Relaxed structures from a DFT study of a free-standing (100) film of 6 cation layers cut from antipolar orthorhombic (Pbca) ZrO2; indexed on a 10.1 × 5.3 × 5.1 Å cell, with 1 NH3 taken up on each face per 27 Å² cell

They can include metastable forms, forms that only their symmetry keeps from distorting, and reference structures, such as a clean host or a free molecule. Many lattices were held, and may come from another functional. Learned potentials proposed many of the starting structures, and made any amorphous part.

A film (6 H, 2 N, 24 O and 12 Zr atoms), relaxed in r2SCAN+rVV10:
44
Lattice="5.0853 0 0 0 5.2627 0 0 0 32" pbc="T T F"
H 3.892 2.159 7.02
H 0.309 2.208 7.68
N 4.445 1.854 7.813
H 4.448 0.825 7.895
O 2.076 3.513 8.812
O 4.642 4.529 8.851
Zr 3.773 2.966 9.768
Zr 1.224 4.945 9.919
O 2.532 1.226 10.655
O 5.073 1.423 10.71
O 0.014 3.919 11.268
O 2.56 3.963 11.286
Zr 3.819 0.227 12.12
Zr 1.281 2.411 12.13
O 0.658 0.647 13.069
O 3.188 1.963 13.076
O 0.668 3.275 13.898
O 3.216 4.614 13.898
Zr 3.834 2.824 14.837
Zr 1.293 5.072 14.839
O 5.078 1.256 15.765
O 2.535 1.377 15.766
O 2.553 3.887 16.231
O 0.01 4.008 16.231
Zr 3.796 0.192 17.158
Zr 1.255 2.44 17.159
O 1.873 0.65 18.1
O 4.421 1.989 18.1
O 1.901 3.301 18.921
O 4.431 4.616 18.928
Zr 3.808 2.852 19.868
Zr 1.27 5.037 19.877
O 2.529 1.301 20.713
O 5.075 1.344 20.731
O 0.016 3.841 21.288
O 2.557 4.038 21.344
Zr 3.865 0.32 22.082
Zr 1.316 2.298 22.23
O 0.448 0.735 23.147
O 3.012 1.751 23.189
H 0.636 4.436 24.106
N 0.637 3.407 24.186
H 4.772 3.053 24.314
H 1.187 3.1 24.98
